Relaxed structures from a DFT study of Cd on Zn's site at the I2 stacking fault on (0001) in ZnO (P63mc)

They can include metastable forms and reference structures, such as a clean host or a free molecule. Learned potentials proposed many of the starting structures, and made any amorphous part.

A guest at one site (CdO120Zn119), relaxed in r2SCAN:
240
Lattice="9.7068 -5.6042 0 0 11.2085 0 -1.6178 -0.934 26.0828" pbc="T T T"
O 4.855 -2.801 1.964
O 8.092 -2.802 1.963
O 0.001 0.001 1.965
O 3.237 0.001 1.965
O 6.472 0 1.963
O 1.619 2.802 1.965
O 4.853 2.802 1.962
O 8.09 2.803 1.964
O 0.002 5.605 1.964
O 3.236 5.605 1.963
O 6.472 5.604 1.964
O 1.619 8.409 1.963
Zn 6.473 -3.736 2.59
Zn 1.619 -0.933 2.594
Zn 4.854 -0.933 2.593
Zn 8.09 -0.934 2.589
Zn 0.002 1.869 2.594
Zn 3.237 1.869 2.594
Zn 6.471 1.869 2.589
Zn 1.619 4.671 2.593
Zn 4.854 4.67 2.589
Zn 8.09 4.671 2.593
Zn 0.002 7.474 2.59
Zn 3.236 7.473 2.589
O 6.474 -3.735 4.564
O 1.619 -0.933 4.57
O 4.855 -0.933 4.569
O 8.091 -0.935 4.564
O 0.001 1.869 4.57
O 3.236 1.869 4.569
O 6.47 1.869 4.564
O 1.619 4.671 4.569
O 4.853 4.669 4.564
O 8.09 4.671 4.569
O 0.002 7.475 4.564
O 3.236 7.474 4.564
Zn 4.855 -2.804 5.191
Zn 8.089 -2.801 5.197
Zn 0.001 0.001 5.196
Zn 3.237 0.001 5.197
Zn 6.475 0.001 5.192
Zn 1.619 2.803 5.197
Zn 4.855 2.803 5.197
Zn 8.089 2.8 5.191
Zn -0.001 5.607 5.191
Zn 3.239 5.607 5.192
Zn 6.469 5.606 5.191
Zn 1.619 8.406 5.197
O 4.857 -2.809 7.165
O 8.089 -2.802 7.172
O -0.002 -0.001 7.174
O 3.238 -0.001 7.174
O 6.479 0.001 7.166
O 1.618 2.805 7.174
O 4.854 2.803 7.172
O 8.086 2.795 7.165
O -0.004 5.611 7.165
O 3.241 5.611 7.165
O 6.464 5.606 7.165
O 1.618 8.407 7.172
Zn 6.474 -3.739 7.804
Zn 1.618 -0.934 7.799
Zn 4.864 -0.94 7.781
Zn 8.093 -0.934 7.804
Zn 0 1.869 7.799
Zn 3.237 1.869 7.799
Zn 6.47 1.866 7.804
Zn 1.618 4.683 7.781
Zn 4.85 4.67 7.804
Zn 8.079 4.665 7.781
Zn -0.001 7.476 7.804
Zn 3.237 7.476 7.804
O 8.06 4.653 9.75
O 6.482 -3.745 9.78
O 4.883 -0.951 9.75
O 1.618 -0.928 9.777
O 8.102 -0.938 9.78
O 0.006 1.865 9.778
O 3.23 1.865 9.778
O 6.461 1.859 9.78
O 1.618 4.705 9.75
O 4.84 4.666 9.78
O -0.002 7.486 9.78
O 3.238 7.486 9.78
Zn 4.866 -2.805 10.41
Zn 8.096 -2.806 10.415
Zn -0.03 -0.017 10.367
Zn 3.266 -0.017 10.368
Zn 6.481 -0.009 10.41
Zn 1.618 2.837 10.367
Zn 4.847 2.799 10.415
Zn 8.077 2.799 10.41
Zn 0.003 5.617 10.41
Zn 3.233 5.617 10.41
Zn 6.462 5.595 10.41
Zn 1.618 8.414 10.415
O -0.155 -0.09 12.332
O 3.389 -0.089 12.332
O 1.618 2.981 12.332
O 4.882 -2.822 12.39
O 8.096 -2.806 12.399
O 6.502 -0.015 12.39
O 4.846 2.798 12.399
O 8.06 2.782 12.39
O -0.003 5.639 12.39
O 3.238 5.639 12.39
O 6.439 5.589 12.39
O 1.618 8.415 12.399
Zn 8.037 -4.672 13.031
Zn 3.262 -1.912 13.031
Zn 6.478 -1.872 13.033
Cd 1.617 0.934 13.025
Zn 4.904 0.932 13.031
Zn 8.089 0.934 13.041
Zn 6.464 3.732 13.033
Zn -0.025 3.781 13.032
Zn 3.26 3.781 13.031
Zn 1.617 6.546 13.033
Zn 4.853 6.538 13.041
Zn -0.027 9.297 13.031
O 8.086 -4.667 15.015
O 3.235 -1.873 15.015
O 6.469 -1.867 15.017
O 4.857 0.937 15.015
O 8.089 0.934 15.023
O -0.004 3.737 15.015
O 3.24 3.737 15.015
O 6.474 3.737 15.017
O 1.618 6.535 15.017
O 4.854 6.538 15.023
O 0.001 9.336 15.015
O 1.618 0.934 15.205
Zn 4.85 -0.932 15.648
Zn 1.618 4.665 15.648
Zn 8.094 4.672 15.648
Zn 6.468 -3.733 15.653
Zn 1.618 -0.967 15.69
Zn 8.085 -0.933 15.653
Zn -0.028 1.884 15.69
Zn 3.264 1.884 15.69
Zn 6.475 1.871 15.653
Zn 4.859 4.671 15.653
Zn 0.002 7.467 15.653
Zn 3.235 7.467 15.653
O 6.47 -3.736 17.628
O 4.854 -0.934 17.625
O 8.088 -0.933 17.628
O 6.473 1.868 17.628
O 1.618 4.67 17.625
O 4.855 4.671 17.628
O 8.089 4.67 17.625
O 0 7.47 17.628
O 3.237 7.47 17.628
O 1.618 -0.951 17.662
O -0.014 1.876 17.662
O 3.25 1.876 17.662
Zn 1.618 0.934 18.246
Zn 8.081 -4.675 18.27
Zn 3.245 -1.874 18.27
Zn 6.472 -1.868 18.258
Zn 4.863 0.929 18.27
Zn 8.09 0.934 18.259
Zn 0 3.746 18.27
Zn 3.237 3.746 18.27
Zn 6.472 3.736 18.258
Zn 1.618 6.538 18.258
Zn 4.854 6.538 18.259
Zn -0.008 9.335 18.27
O 8.086 -4.672 20.243
O 3.241 -1.87 20.243
O 6.473 -1.868 20.233
O 1.619 0.934 20.23
O 4.859 0.932 20.243
O 8.09 0.934 20.235
O 0.001 3.741 20.243
O 3.237 3.741 20.243
O 6.472 3.736 20.233
O 1.619 6.539 20.233
O 4.855 6.538 20.235
O -0.003 9.338 20.243
Zn 6.47 -3.734 20.867
Zn 1.619 -0.932 20.859
Zn 4.857 -0.935 20.87
Zn 8.088 -0.933 20.867
Zn 0.003 1.867 20.859
Zn 3.235 1.867 20.859
Zn 6.475 1.87 20.867
Zn 1.619 4.673 20.87
Zn 4.857 4.671 20.867
Zn 8.088 4.669 20.87
Zn 0.001 7.47 20.867
Zn 3.237 7.47 20.867
O 6.472 -3.735 22.842
O 1.619 -0.934 22.837
O 4.855 -0.934 22.844
O 8.089 -0.933 22.842
O 0.001 1.868 22.837
O 3.237 1.868 22.837
O 6.473 1.869 22.842
O 1.619 4.671 22.844
O 4.856 4.671 22.842
O 8.09 4.67 22.844
O 0.001 7.471 22.842
O 3.237 7.471 22.842
Zn 8.091 -4.669 23.467
Zn 3.235 -1.868 23.467
Zn 6.473 -1.868 23.471
Zn 1.619 0.934 23.465
Zn 4.854 0.935 23.467
Zn 8.09 0.934 23.47
Zn 0.001 3.735 23.467
Zn 3.237 3.735 23.467
Zn 6.472 3.736 23.472
Zn 1.619 6.539 23.471
Zn 4.855 6.538 23.47
Zn 0.003 9.341 23.467
O 8.091 -4.67 25.443
O 3.236 -1.867 25.443
O 6.473 -1.868 25.446
O 1.619 0.934 25.441
O 4.855 0.935 25.442
O 8.09 0.935 25.445
O 0.001 3.736 25.443
O 3.237 3.736 25.442
O 6.473 3.737 25.446
O 1.619 6.539 25.446
O 4.855 6.539 25.445
O 0.002 9.342 25.443
Zn 3.237 -3.735 26.072
Zn 6.474 -3.737 26.071
Zn -1.616 -0.933 26.072
Zn 1.619 -0.933 26.072
Zn 4.854 -0.933 26.07
Zn 0.002 1.868 26.072
Zn 3.236 1.868 26.069
Zn 6.472 1.868 26.072
Zn -1.615 4.67 26.072
Zn 1.619 4.67 26.07
Zn 4.854 4.67 26.072
Zn 0.001 7.474 26.071

A guest at one site (CdO120Zn119), relaxed in r2SCAN:
240
Lattice="9.7068 -5.6042 0 0 11.2085 0 -1.6178 -0.934 26.0828" pbc="T T T"
O 4.853 -2.802 1.955
O 8.092 -2.803 1.963
O 0 0 1.966
O 3.233 -0.002 1.963
O 6.471 0 1.957
O 1.615 2.801 1.963
O 4.853 2.802 1.955
O 8.088 2.804 1.963
O 0 5.604 1.955
O 3.235 5.604 1.957
O 6.473 5.602 1.963
O 1.618 8.409 1.963
Zn 6.47 -3.736 2.583
Zn 1.616 -0.933 2.598
Zn 4.854 -0.936 2.585
Zn 8.09 -0.933 2.585
Zn 0 1.866 2.598
Zn 3.237 1.868 2.583
Zn 6.469 1.867 2.585
Zn 1.617 4.672 2.585
Zn 4.852 4.668 2.585
Zn 8.091 4.671 2.597
Zn 0 7.47 2.583
Zn 3.237 7.472 2.585
O 6.468 -3.734 4.557
O 1.615 -0.932 4.576
O 4.857 -0.937 4.559
O 8.09 -0.93 4.559
O 0 1.864 4.576
O 3.239 1.87 4.557
O 6.468 1.867 4.559
O 1.617 4.674 4.559
O 4.851 4.667 4.559
O 8.092 4.672 4.576
O 0 7.468 4.557
O 3.24 7.471 4.559
Zn 4.853 -2.802 5.197
Zn 8.082 -2.798 5.183
Zn 0 0 5.217
Zn 3.243 0.004 5.183
Zn 6.472 0 5.191
Zn 1.625 2.807 5.183
Zn 4.854 2.802 5.196
Zn 8.089 2.794 5.183
Zn 0 5.603 5.196
Zn 3.236 5.604 5.191
Zn 6.464 5.608 5.182
Zn 1.619 8.398 5.183
O 4.851 -2.801 7.172
O 8.073 -2.792 7.156
O 0 0 7.209
O 3.252 0.009 7.156
O 6.471 0 7.164
O 1.634 2.812 7.156
O 4.856 2.803 7.172
O 8.089 2.783 7.156
O 0 5.601 7.172
O 3.236 5.604 7.164
O 6.455 5.613 7.155
O 1.618 8.387 7.155
Zn 6.47 -3.735 7.802
Zn 1.648 -0.951 7.765
Zn 4.859 -0.934 7.802
Zn 8.086 -0.93 7.802
Zn 0 1.903 7.765
Zn 3.238 1.869 7.802
Zn 6.469 1.863 7.802
Zn 1.621 4.674 7.802
Zn 4.849 4.671 7.802
Zn 8.059 4.653 7.765
Zn 0 7.47 7.802
Zn 3.238 7.468 7.802
O 1.776 -1.025 9.724
O 0.001 2.051 9.723
O 7.932 4.58 9.724
O 6.478 -3.74 9.782
O 4.885 -0.946 9.777
O 8.084 -0.901 9.777
O 6.445 1.847 9.777
O 3.23 1.865 9.782
O 1.623 4.704 9.777
O 4.822 4.658 9.777
O 0 7.48 9.782
O 3.262 7.452 9.777
Zn 4.858 -2.804 10.414
Zn 8.063 -2.758 10.419
Cd 0.001 0.001 10.41
Zn 3.287 0.001 10.42
Zn 6.472 0 10.429
Zn 1.645 2.847 10.42
Zn 4.85 2.8 10.414
Zn 8.065 2.758 10.42
Zn 0 5.609 10.414
Zn 3.236 5.605 10.43
Zn 6.42 5.605 10.42
Zn 1.643 8.362 10.42
O 4.849 -2.799 12.399
O 8.082 -2.802 12.403
O 3.239 0.006 12.403
O 6.471 0 12.41
O 1.624 2.802 12.403
O 4.858 2.805 12.399
O 8.092 2.796 12.403
O 0 5.599 12.399
O 3.236 5.604 12.41
O 6.468 5.61 12.403
O 1.615 8.401 12.403
O 0 0 12.588
Zn 3.23 -1.865 13.033
Zn 6.464 -1.868 13.041
Zn 4.858 0.94 13.041
Zn 8.092 0.927 13.041
Zn 0 3.73 13.033
Zn 3.243 3.737 13.041
Zn 6.476 3.739 13.033
Zn 1.614 6.531 13.041
Zn 4.849 6.545 13.041
Zn 8.063 -4.655 13.081
Zn 1.643 0.949 13.081
Zn 0 9.311 13.081
O 3.232 -1.866 15.016
O 6.465 -1.866 15.021
O 4.858 0.938 15.021
O 8.09 0.928 15.021
O 0 3.732 15.015
O 3.241 3.738 15.021
O 6.475 3.738 15.015
O 1.616 6.532 15.021
O 4.849 6.542 15.021
O 8.074 -4.662 15.059
O 1.632 0.942 15.059
O 0 9.323 15.059
Zn 8.088 -0.941 15.65
Zn 6.477 1.871 15.65
Zn 4.858 4.674 15.65
Zn 6.456 -3.728 15.669
Zn 1.617 -0.934 15.661
Zn 4.848 -0.93 15.65
Zn 0 1.867 15.661
Zn 3.251 1.877 15.669
Zn 1.618 4.663 15.65
Zn 8.09 4.671 15.66
Zn 0 7.454 15.669
Zn 3.229 7.475 15.65
O 6.466 -3.733 17.641
O 1.619 -0.935 17.637
O 4.852 -0.933 17.626
O 8.088 -0.936 17.626
O 0 1.869 17.637
O 3.241 1.871 17.641
O 6.472 1.868 17.626
O 1.618 4.668 17.626
O 4.854 4.671 17.626
O 8.087 4.669 17.636
O 0 7.466 17.641
O 3.234 7.472 17.626
Zn 8.087 -4.67 18.258
Zn 3.237 -1.869 18.26
Zn 6.469 -1.864 18.261
Zn 1.619 0.935 18.259
Zn 4.857 0.933 18.261
Zn 8.086 0.93 18.261
Zn 0 3.737 18.26
Zn 3.237 3.74 18.261
Zn 6.47 3.735 18.259
Zn 1.62 6.535 18.261
Zn 4.849 6.537 18.261
Zn 0 9.338 18.258
O 8.088 -4.67 20.235
O 3.236 -1.869 20.235
O 6.471 -1.867 20.236
O 1.618 0.934 20.235
O 4.855 0.933 20.236
O 8.088 0.933 20.235
O 0 3.737 20.235
O 3.236 3.737 20.236
O 6.47 3.735 20.234
O 1.619 6.537 20.236
O 4.852 6.538 20.235
O 0 9.339 20.235
Zn 6.471 -3.736 20.861
Zn 1.617 -0.934 20.861
Zn 4.853 -0.934 20.864
Zn 8.089 -0.935 20.865
Zn 0 1.868 20.861
Zn 3.236 1.868 20.861
Zn 6.472 1.868 20.864
Zn 1.618 4.669 20.864
Zn 4.854 4.67 20.864
Zn 8.089 4.67 20.861
Zn 0 7.472 20.861
Zn 3.235 7.472 20.865
O 6.471 -3.737 22.837
O 1.617 -0.935 22.836
O 4.853 -0.934 22.839
O 8.089 -0.934 22.84
O -0.001 1.867 22.836
O 3.235 1.868 22.837
O 6.471 1.868 22.839
O 1.618 4.67 22.839
O 4.854 4.67 22.839
O 8.089 4.67 22.837
O -0.001 7.472 22.837
O 3.236 7.472 22.84
Zn 8.089 -4.671 23.465
Zn 3.234 -1.868 23.465
Zn 6.471 -1.87 23.465
Zn 1.617 0.933 23.464
Zn 4.854 0.934 23.465
Zn 8.089 0.934 23.467
Zn 0 3.734 23.465
Zn 3.236 3.736 23.465
Zn 6.472 3.736 23.467
Zn 1.616 6.538 23.465
Zn 4.854 6.538 23.467
Zn -0.001 9.34 23.465
O 8.089 -4.672 25.441
O 3.234 -1.867 25.44
O 6.471 -1.87 25.44
O 1.617 0.933 25.44
O 4.855 0.934 25.44
O 8.089 0.935 25.442
O 0 3.734 25.44
O 3.237 3.737 25.44
O 6.472 3.736 25.442
O 1.616 6.538 25.44
O 4.854 6.537 25.442
O -0.001 9.341 25.441
Zn 6.473 -3.737 26.07
Zn -1.618 -0.934 26.073
Zn 1.616 -0.935 26.07
Zn 4.853 -0.934 26.065
Zn 8.089 -0.935 26.064
Zn -0.001 1.867 26.07
Zn 3.235 1.868 26.064
Zn 6.471 1.869 26.07
Zn 1.618 4.67 26.065
Zn 4.854 4.669 26.07
Zn 0 7.474 26.07
Zn 3.235 7.472 26.064

A guest at one site (CdO120Zn119), relaxed in r2SCAN:
240
Lattice="9.7068 -5.6042 0 0 11.2085 0 -1.6178 -0.934 26.0828" pbc="T T T"
O 4.854 -2.802 1.969
O 8.09 -2.802 1.968
O 0.001 0 1.97
O 3.237 0 1.967
O 6.473 0 1.966
O 1.619 2.802 1.967
O 4.855 2.802 1.965
O 8.09 2.802 1.966
O 0.001 5.604 1.969
O 3.237 5.605 1.966
O 6.472 5.604 1.966
O 1.619 8.407 1.968
Zn 6.473 -3.737 2.594
Zn 1.62 -0.934 2.596
Zn 4.855 -0.933 2.595
Zn 8.09 -0.934 2.596
Zn 0.002 1.868 2.596
Zn 3.237 1.868 2.594
Zn 6.472 1.868 2.594
Zn 1.62 4.67 2.595
Zn 4.855 4.67 2.594
Zn 8.089 4.67 2.595
Zn 0.001 7.473 2.594
Zn 3.237 7.472 2.596
O 6.473 -3.736 4.569
O 1.619 -0.934 4.571
O 4.855 -0.933 4.57
O 8.091 -0.934 4.571
O 0.002 1.868 4.571
O 3.237 1.868 4.569
O 6.473 1.868 4.57
O 1.62 4.671 4.57
O 4.855 4.671 4.57
O 8.09 4.67 4.57
O 0.001 7.473 4.569
O 3.237 7.473 4.572
Zn 4.856 -2.802 5.197
Zn 8.09 -2.803 5.198
Zn 0.001 0 5.199
Zn 3.237 0 5.197
Zn 6.473 0 5.199
Zn 1.62 2.802 5.197
Zn 4.855 2.802 5.197
Zn 8.091 2.801 5.198
Zn 0.002 5.605 5.197
Zn 3.237 5.605 5.199
Zn 6.472 5.605 5.198
Zn 1.618 8.406 5.198
O 4.857 -2.802 7.172
O 8.089 -2.804 7.173
O -0.001 -0.001 7.174
O 3.237 0 7.172
O 6.474 -0.001 7.175
O 1.619 2.802 7.172
O 4.855 2.802 7.172
O 8.091 2.8 7.173
O 0.003 5.607 7.172
O 3.237 5.607 7.175
O 6.471 5.607 7.173
O 1.616 8.406 7.173
Zn 6.472 -3.736 7.809
Zn 1.619 -0.934 7.799
Zn 4.855 -0.934 7.8
Zn 8.094 -0.936 7.798
Zn 0.001 1.868 7.799
Zn 3.237 1.868 7.8
Zn 6.473 1.868 7.8
Zn 1.619 4.671 7.799
Zn 4.855 4.67 7.8
Zn 8.086 4.668 7.798
Zn 0.001 7.472 7.809
Zn 3.237 7.477 7.798
O 6.472 -3.736 9.785
O 1.618 -0.932 9.774
O 4.855 -0.932 9.774
O 8.103 -0.941 9.772
O 0.002 1.867 9.774
O 3.237 1.868 9.776
O 6.471 1.867 9.774
O 1.621 4.67 9.774
O 4.853 4.67 9.774
O 8.078 4.663 9.772
O 0.001 7.472 9.785
O 3.237 7.487 9.772
Zn 4.855 -2.797 10.414
Zn 8.094 -2.805 10.414
Zn -0.01 -0.006 10.388
Zn 3.237 0 10.403
Zn 6.483 -0.006 10.388
Zn 1.618 2.803 10.403
Zn 4.855 2.803 10.403
Zn 8.086 2.799 10.415
Zn 0.006 5.602 10.414
Zn 3.237 5.617 10.388
Zn 6.468 5.602 10.415
Zn 1.618 8.412 10.414
O 4.855 -2.787 12.395
O 8.101 -2.811 12.395
O -0.03 -0.017 12.362
O 3.236 0.006 12.387
O 6.501 -0.017 12.362
O 1.623 2.799 12.387
O 4.849 2.799 12.387
O 8.077 2.793 12.395
O 0.014 5.598 12.395
O 3.236 5.639 12.362
O 6.458 5.598 12.395
O 1.616 8.421 12.395
Zn 8.08 -4.68 13.024
Zn 3.236 -1.858 13.033
Zn 6.485 -1.872 13.024
Zn 1.588 0.917 12.977
Zn 4.883 0.917 12.977
Zn 8.099 0.924 13.024
Zn 0.009 3.731 13.033
Zn 6.463 3.731 13.033
Zn 3.236 3.77 12.977
Zn 1.622 6.551 13.024
Zn 4.85 6.551 13.024
Zn -0.013 9.337 13.024
O 1.464 0.845 14.941
O 5.008 0.845 14.941
O 3.235 3.914 14.941
O 8.057 -4.687 15.005
O 3.235 -1.855 15.017
O 6.502 -1.888 15.005
O 8.121 0.917 15.005
O 0.011 3.729 15.018
O 6.46 3.73 15.018
O 1.616 6.574 15.005
O 4.855 6.574 15.005
O -0.031 9.321 15.005
Zn 1.587 -0.974 15.644
Zn 4.884 -0.975 15.644
Zn 8.098 -0.94 15.646
Zn -0.05 1.861 15.644
Cd 3.236 1.868 15.633
Zn 6.521 1.862 15.644
Zn 1.598 4.717 15.644
Zn 4.872 4.716 15.644
Zn 8.079 4.665 15.646
Zn 3.235 7.483 15.646
Zn 6.471 -3.736 15.653
Zn 0 7.472 15.653
O 6.471 -3.736 17.63
O 1.613 -0.935 17.623
O 4.858 -0.935 17.623
O 8.092 -0.936 17.625
O -0.003 1.864 17.623
O 6.474 1.864 17.623
O 1.619 4.674 17.623
O 4.851 4.674 17.623
O 8.085 4.668 17.625
O 0 7.472 17.63
O 3.235 7.476 17.625
O 3.235 1.868 17.808
Zn 8.085 -4.674 18.26
Zn 3.235 -1.862 18.255
Zn 6.476 -1.869 18.26
Zn 1.59 0.918 18.297
Zn 4.88 0.918 18.297
Zn 8.092 0.93 18.26
Zn 0.005 3.733 18.255
Zn 6.466 3.733 18.255
Zn 3.235 3.767 18.297
Zn 1.619 6.543 18.26
Zn 4.851 6.543 18.259
Zn -0.005 9.339 18.26
O 8.087 -4.671 20.235
O 3.236 -1.868 20.232
O 6.472 -1.869 20.235
O 8.091 0.934 20.235
O 0 3.736 20.232
O 6.471 3.736 20.232
O 1.617 6.54 20.235
O 4.854 6.54 20.234
O -0.001 9.339 20.235
O 1.604 0.926 20.269
O 4.867 0.926 20.269
O 3.236 3.752 20.269
Zn 6.471 -3.736 20.865
Zn 1.617 -0.944 20.877
Zn 4.854 -0.944 20.877
Zn 8.089 -0.934 20.864
Zn -0.009 1.873 20.877
Zn 3.236 1.868 20.854
Zn 6.48 1.873 20.877
Zn 1.609 4.676 20.877
Zn 4.862 4.676 20.877
Zn 8.089 4.67 20.864
Zn 0 7.472 20.865
Zn 3.236 7.472 20.864
O 6.472 -3.736 22.841
O 4.854 -0.939 22.85
O 8.089 -0.934 22.84
O -0.004 1.87 22.85
O 3.236 1.868 22.838
O 6.476 1.87 22.85
O 1.614 4.672 22.85
O 4.857 4.672 22.85
O 8.09 4.67 22.84
O 0 7.472 22.841
O 3.236 7.472 22.84
O 1.618 -0.939 22.85
Zn 8.087 -4.672 23.473
Zn 3.236 -1.871 23.477
Zn 6.474 -1.869 23.473
Zn 1.619 0.935 23.466
Zn 4.852 0.935 23.466
Zn 8.092 0.932 23.473
Zn -0.002 3.737 23.477
Zn 3.236 3.734 23.466
Zn 6.474 3.737 23.476
Zn 1.618 6.541 23.473
Zn 4.853 6.541 23.473
Zn -0.002 9.339 23.473
O 8.089 -4.671 25.448
O 6.473 -1.869 25.448
O 1.619 0.934 25.444
O 4.854 0.934 25.443
O 8.091 0.933 25.448
O 3.236 3.736 25.443
O 1.619 6.539 25.448
O 4.854 6.54 25.448
O 0 9.34 25.448
O 3.236 -1.869 25.45
O 0 3.737 25.45
O 6.473 3.737 25.45
Zn 3.236 -3.736 26.078
Zn 6.472 -3.736 26.077
Zn -1.617 -0.934 26.078
Zn 1.618 -0.933 26.074
Zn 4.855 -0.933 26.074
Zn 0.002 1.867 26.074
Zn 3.237 1.868 26.071
Zn 6.471 1.867 26.073
Zn -1.617 4.67 26.078
Zn 1.62 4.67 26.074
Zn 4.853 4.67 26.073
Zn 0.001 7.472 26.077
